Relaxed surfaces of AgCd3 (Pm-3m)

Miller indices refer to the conventional cell with roughly a = 4.3 Å. A slab's termination, or an adsorbate's site, needn't be the most stable one. Unless it was free, the lattice is the bulk crystal's, which may come from another functional.

A (111) slab (6 Ag and 18 Cd atoms), relaxed in r2SCAN:
24
Lattice="6.0792 0 0 3.0396 5.2647 0 0 0 26.8091" pbc="T T F"
Cd 4.571 2.639 6.979
Cd 7.587 2.639 6.979
Cd 6.079 5.251 6.979
Ag 0 0 7.229
Cd 1.536 0.887 9.589
Cd 4.543 0.887 9.589
Cd 3.04 3.491 9.589
Ag 6.079 3.51 9.687
Cd 6.079 1.751 12.135
Cd 4.556 4.389 12.135
Cd 7.603 4.389 12.135
Ag 3.04 1.755 12.151
Ag 0 0 14.658
Cd 3.04 0.004 14.674
Cd 1.523 2.63 14.674
Cd 4.556 2.63 14.674
Ag 6.079 3.51 17.122
Cd 1.504 0.868 17.22
Cd 4.575 0.868 17.22
Cd 3.04 3.528 17.22
Ag 3.04 1.755 19.58
Cd 6.079 1.769 19.83
Cd 4.571 4.38 19.83
Cd 7.587 4.38 19.83

A (110) slab (10 Ag and 30 Cd atoms), relaxed in r2SCAN:
40
Lattice="6.0792 0 0 0 8.5973 0 0 0 29.598" pbc="T T F"
Cd 1.475 6.448 7.199
Cd 4.604 6.448 7.199
Cd 3.04 4.305 8.485
Cd 3.04 8.591 8.485
Ag 0 4.438 8.756
Ag 0 8.458 8.756
Cd 1.509 2.149 9.785
Cd 4.57 2.149 9.785
Cd 1.559 6.448 10.327
Cd 4.52 6.448 10.327
Cd 0 0.072 11.684
Ag 3.04 0.058 11.738
Cd 0 4.226 11.684
Ag 3.04 4.241 11.738
Cd 1.525 2.149 13.185
Cd 4.554 2.149 13.185
Cd 1.51 6.448 13.313
Cd 4.569 6.448 13.313
Ag 0 0 14.799
Cd 3.04 0 14.799
Ag 0 4.299 14.799
Cd 3.04 4.299 14.799
Cd 1.51 2.149 16.285
Cd 4.569 2.149 16.285
Cd 1.525 6.448 16.413
Cd 4.554 6.448 16.413
Cd 0 4.371 17.914
Ag 3.04 4.357 17.86
Cd 0 8.525 17.914
Ag 3.04 8.539 17.86
Cd 1.559 2.149 19.271
Cd 4.52 2.149 19.271
Cd 1.509 6.448 19.813
Cd 4.57 6.448 19.813
Ag 0 0.139 20.842
Ag 0 4.159 20.842
Cd 3.04 0.007 21.113
Cd 3.04 4.292 21.113
Cd 1.475 2.149 22.399
Cd 4.604 2.149 22.399

A (221) slab (16 Ag and 48 Cd atoms), relaxed in r2SCAN:
64
Lattice="6.0792 0 0 0 18.2376 0 0 0 25.863" pbc="T T F"
Cd 1.563 1.312 7.223
Cd 4.516 1.312 7.223
Cd 0 17.094 7.691
Ag 3.04 17.135 8.008
Cd 3.04 7.713 8.117
Cd 1.523 5.239 8.228
Cd 4.556 5.239 8.228
Ag 0 7.674 8.152
Cd 1.505 14.695 8.345
Cd 4.574 14.695 8.345
Cd 3.04 12.308 9.038
Cd 0 2.917 9.234
Ag 3.04 2.957 9.256
Ag 0 12.4 9.269
Cd 1.489 9.83 9.441
Cd 4.59 9.83 9.441
Cd 1.493 0.398 10.18
Cd 4.586 0.398 10.18
Cd 0 7.068 10.843
Cd 3.04 16.151 10.788
Ag 3.04 7.001 10.959
Ag 0 16.188 10.983
Cd 1.512 4.523 11.384
Cd 4.567 4.523 11.384
Cd 1.535 13.744 11.509
Cd 4.544 13.744 11.509
Cd 0 11.179 11.922
Ag 3.04 11.174 11.879
Ag 0 2.039 12.235
Cd 3.04 2.038 12.18
Cd 1.543 8.761 12.739
Cd 4.536 8.761 12.739
Cd 1.543 17.582 13.124
Cd 4.536 17.582 13.124
Ag 0 6.066 13.628
Cd 3.04 6.068 13.683
Cd 0 15.164 13.941
Ag 3.04 15.169 13.984
Cd 1.535 12.599 14.354
Cd 4.544 12.599 14.354
Cd 1.512 3.583 14.479
Cd 4.567 3.583 14.479
Ag 3.04 1.105 14.904
Ag 0 10.155 14.88
Cd 0 1.038 15.02
Cd 3.04 10.192 15.075
Cd 1.493 7.707 15.683
Cd 4.586 7.707 15.683
Cd 1.489 16.514 16.422
Cd 4.59 16.514 16.422
Ag 3.04 5.148 16.607
Cd 0 5.188 16.629
Ag 0 13.943 16.594
Cd 3.04 14.036 16.825
Cd 1.505 11.648 17.518
Cd 4.574 11.648 17.518
Cd 1.523 2.867 17.635
Cd 4.556 2.867 17.635
Ag 0 0.432 17.711
Cd 3.04 0.393 17.746
Ag 3.04 9.208 17.855
Cd 0 9.249 18.172
Cd 1.563 6.794 18.64
Cd 4.516 6.794 18.64
